Relaxed structures: Fm-3m Co2MnSi(110) on Pm-3m ThTe(110)

3 cells of Co2MnSi(110) on 3 of ThTe(110), with [1-1-2] along [1-11]; the film is strained by −2.2% and −2.2% in the plane and +2.5% along its normal. The learned potential PET-MAD placed the film on the substrate, for up to three pairs of terminations. DFT then relaxed up to 6 Å on each side of the interface, with the rest of the substrate held and the rest of the film rigid, and the same atoms of each slab alone.

The strained slab of Fm-3m Co2MnSi(110) alone (36 Co, 18 Mn and 18 Si atoms), relaxed in r2SCAN+rVV10:
72
Lattice="3.852 5.4475 0 -7.704 5.4475 0 0 0 24" pbc="T T F"
Mn -2.09 2.45 6.934
Mn -3.374 6.082 6.934
Mn -4.658 9.714 6.934
Co -0.095 1.112 7.045
Co -4.084 3.788 7.045
Co -1.379 4.744 7.045
Co 1.052 5.604 7.045
Co -5.368 7.42 7.045
Co -2.663 8.376 7.045
Si 0.478 3.358 7.101
Si -5.942 5.174 7.101
Si -0.806 6.99 7.101
Co -0.828 2.898 9.027
Co 1.784 3.819 9.027
Si -2.732 4.266 8.981
Mn -0.164 5.174 9.042
Co -4.636 5.635 9.027
Si 2.404 6.082 8.981
Co -2.112 6.53 9.027
Mn -6.584 6.99 9.042
Co 0.5 7.45 9.027
Si -4.016 7.898 8.981
Mn -1.448 8.806 9.042
Co -3.396 10.161 9.027
Co -0.159 1.089 11.02
Mn -2.09 2.45 11.023
Si 0.478 3.358 11.01
Co -4.021 3.812 11.019
Co -1.443 4.721 11.02
Si -5.942 5.174 11.01
Co 1.115 5.628 11.019
Mn -3.374 6.082 11.023
Si -0.806 6.99 11.01
Co -5.305 7.443 11.019
Co -2.727 8.352 11.02
Mn -4.658 9.714 11.023
Co -0.806 2.904 13.01
Co 1.762 3.812 13.01
Si -2.732 4.266 13.01
Mn -0.164 5.174 13.01
Co -4.658 5.628 13.01
Si 2.404 6.082 13.01
Co -2.09 6.536 13.01
Mn -6.584 6.99 13.01
Co 0.478 7.444 13.01
Si -4.016 7.898 13.01
Mn -1.448 8.806 13.01
Co -3.374 10.168 13.01
Co -0.164 1.089 15.029
Mn -2.09 2.45 15.029
Si 0.478 3.358 15.029
Co -4.016 3.812 15.029
Co -1.448 4.72 15.029
Si -5.942 5.174 15.029
Co 1.12 5.628 15.029
Mn -3.374 6.082 15.029
Si -0.806 6.99 15.029
Co -5.3 7.444 15.029
Co -2.732 8.352 15.029
Mn -4.658 9.714 15.029
Co -0.806 2.904 17.048
Co 1.762 3.812 17.048
Si -2.732 4.266 17.048
Mn -0.164 5.174 17.048
Co -4.658 5.628 17.048
Si 2.404 6.082 17.048
Co -2.09 6.536 17.048
Mn -6.584 6.99 17.048
Co 0.478 7.444 17.048
Si -4.016 7.898 17.048
Mn -1.448 8.806 17.048
Co -3.374 10.168 17.048
